Relaxed structures: amorphous Si53Al34P13 oxide

A learned potential made each cell by melting and quenching, and DFT then relaxed it at 0 K.

A cell of the glass, with its volume free (Al11O65P5Si18), relaxed in r2SCAN+rVV10:
99
Lattice="11.3033 0 0 0 11.3033 0 0 0 11.3033" pbc="T T T"
O 7.915 0.644 0.047
Si 1.078 4.137 0.052
Al 8.843 4.89 0.058
O 7.135 5.1 0.062
O 5.602 7.97 0.204
O 9.721 10.071 0.198
O 2.587 3.761 0.348
Si 9.443 0.323 0.428
Si 10.064 8.539 0.366
O 8.728 7.723 0.688
O 4.8 5.616 1.004
O 5.793 10.685 0.959
O 3.052 1.129 1.085
Al 4.586 9.456 1.099
Al 3.656 2.716 1.169
O 0.232 3.907 1.449
Si 2.233 11.087 1.372
Si 5.539 6.983 1.532
O 9.436 5.432 1.763
O 10.979 8.503 1.802
O 9.775 0.785 1.959
O 3.183 9.949 1.982
Al 8.455 6.893 2.175
O 0.966 11.205 2.338
O 6.796 6.643 2.449
O 4.677 8.081 2.376
Si 10.784 4.806 2.551
O 4.192 3.007 2.829
Si 10.886 0.25 3.016
O 0.476 5.968 3.079
P 10.466 8.679 3.252
O 9.23 7.823 3.46
O 10.171 10.145 3.559
O 10.241 4.019 3.822
O 2.598 7.306 4.001
Al 3.932 8.415 3.954
O 11.153 1.286 4.187
P 4.669 3.365 4.244
O 5.016 4.857 4.212
O 0.261 8.282 4.222
Al 9.93 2.45 4.326
Si 1.119 6.847 4.281
O 5.896 2.558 4.639
O 4.165 10.062 4.604
O 8.479 1.792 4.678
O 5.05 7.633 5.113
O 6.388 11.117 5.238
O 3.624 3.142 5.349
Al 5.7 6.022 5.283
Al 7.021 1.443 5.405
O 7.387 5.828 5.589
O 0.717 6.197 5.722
P 5 10.688 5.737
O 4.352 0.646 6.28
Al 3.677 2.148 6.829
Al 4.515 8.007 6.818
O 2.8 8.155 6.777
Si 8.212 5.677 6.942
O 9.629 6.412 6.857
O 5.136 9.678 6.879
O 1.678 10.589 6.911
O 4.975 6.009 6.964
Si 11.201 6.791 7.006
O 0.168 8.394 7.043
O 2.028 1.77 7.187
O 7.406 1.772 7.156
O 8.405 4.052 7.247
Si 1.621 9.023 7.415
P 1.48 0.533 7.886
P 8.03 2.799 8.066
O 7.313 6.16 8.223
O 4.522 2.664 8.296
O 0.106 0.641 8.359
O 0.399 6.249 8.445
Si 5.709 6.206 8.395
O 5.218 7.77 8.585
O 9.335 2.387 8.741
O 2.586 0.205 9.023
O 1.841 9.029 9.033
O 6.961 3.133 9.153
Si 5.469 2.435 9.55
O 5.158 5.362 9.633
Al 5.492 8.825 9.949
O 6.767 9.953 9.904
Si 11.148 6.379 9.972
Si 2.495 10.162 9.97
O 5.65 0.953 10.076
O 0.341 3.292 10.148
O 9.727 5.656 10.097
Si 10.211 2.522 10.187
O 10.961 7.923 10.491
O 3.962 9.61 10.515
O 10.473 1.054 10.756
O 0.96 5.706 10.945
Si 6.556 11.179 10.934
O 5.1 3.241 11.048
Si 5.596 4.851 11.114
O 9.195 3.231 11.198
O 1.631 10.495 11.27

A cell of the glass, with its volume free (Al11O65P5Si18), relaxed in r2SCAN+rVV10:
99
Lattice="11.1816 0 0 0 11.1816 0 0 0 11.1816" pbc="T T T"
O 8.229 10.379 0.129
O 10.85 8.998 0.185
P 7.264 0.39 0.291
O 8.011 1.754 0.302
O 9.021 7.069 0.396
O 2.765 2.591 0.47
Si 9.011 5.473 0.529
Al 0.693 7.515 0.546
O 2.053 8.665 0.451
O 1.619 0.318 0.565
Al 9.126 8.881 0.634
Al 4.001 3.796 0.888
O 10.372 4.843 1.148
O 4.301 9.672 1.146
P 2.272 1.442 1.346
O 5.772 3.397 1.258
O 7.802 4.648 1.327
O 6.456 0.293 1.596
O 3.768 7.11 1.609
Si 3.226 8.604 1.606
O 0.806 6.67 2.038
Al 4.82 11.032 2.015
O 3.492 0.985 2.141
O 1.172 1.931 2.307
Si 6.497 4.447 2.337
O 3.556 4.599 2.35
O 8.97 9.103 2.34
Si 11.075 5.43 2.504
O 5.807 5.86 2.552
Si 4.174 6.037 2.751
O 2.487 8.919 3.026
O 0.692 4.28 3.334
O 9.849 6.039 3.365
Si 0.612 2.697 3.653
O 6.86 3.733 3.679
Si 8.769 9.847 3.707
O 4.829 10.447 3.68
O 10.232 2.348 3.869
O 7.262 10.457 3.915
O 11.172 8.729 3.99
O 3.887 6.603 4.197
O 9.704 11.046 4.16
Al 10.088 7.428 4.329
Si 1.517 9.127 4.297
O 6.135 8.364 4.407
P 5.953 9.924 4.49
O 7.813 1.61 4.733
O 1.783 10.659 4.729
Si 9.396 1.332 4.817
O 8.699 8.549 4.788
O 1.419 2.112 4.912
Si 7.182 3.062 5.115
O 7.686 6.246 5.278
Si 7.332 7.754 5.398
O 1.825 8.026 5.549
Si 2.075 0.795 5.644
Al 3.395 7.127 5.739
O 3.651 1.15 5.76
O 8.39 3.833 5.833
O 5.761 2.855 5.86
O 10.338 6.696 5.921
O 5.784 10.278 5.958
Al 8.927 5.442 6.218
O 9.864 1.336 6.349
O 2.949 5.748 6.626
Si 4.564 2.126 6.712
Al 0.412 7.701 6.741
O 4.36 8.19 6.699
O 7.004 8.227 6.886
O 1.419 0.467 7.079
O 0.023 9.324 7.142
Si 5.603 9.049 7.168
O 3.526 3.262 7.253
Si 3.44 4.772 7.752
Si 9.317 1.202 7.886
O 5.139 1.345 7.946
O 9 5.357 7.935
O 7.868 0.571 8.009
Si 0.527 10.614 7.985
O 0.761 6.674 8.094
O 4.881 5.237 8.384
O 5.67 9.824 8.517
Al 6.27 0.275 8.619
O 10.443 0.276 8.597
O 9.336 2.69 8.574
Si 9.5 4.233 8.919
O 2.293 4.883 8.954
O 11.108 4.518 9.17
P 0.983 5.64 9.161
O 1.375 10.134 9.259
O 6.274 3.675 9.782
P 5.511 5.05 9.818
O 6.391 6.152 10.231
O 6.249 0.469 10.36
O 8.78 4.442 10.404
O 0.945 6.318 10.504
O 4.268 4.82 10.712
Al 1.129 10.034 10.924
Al 7.273 3.337 11.174
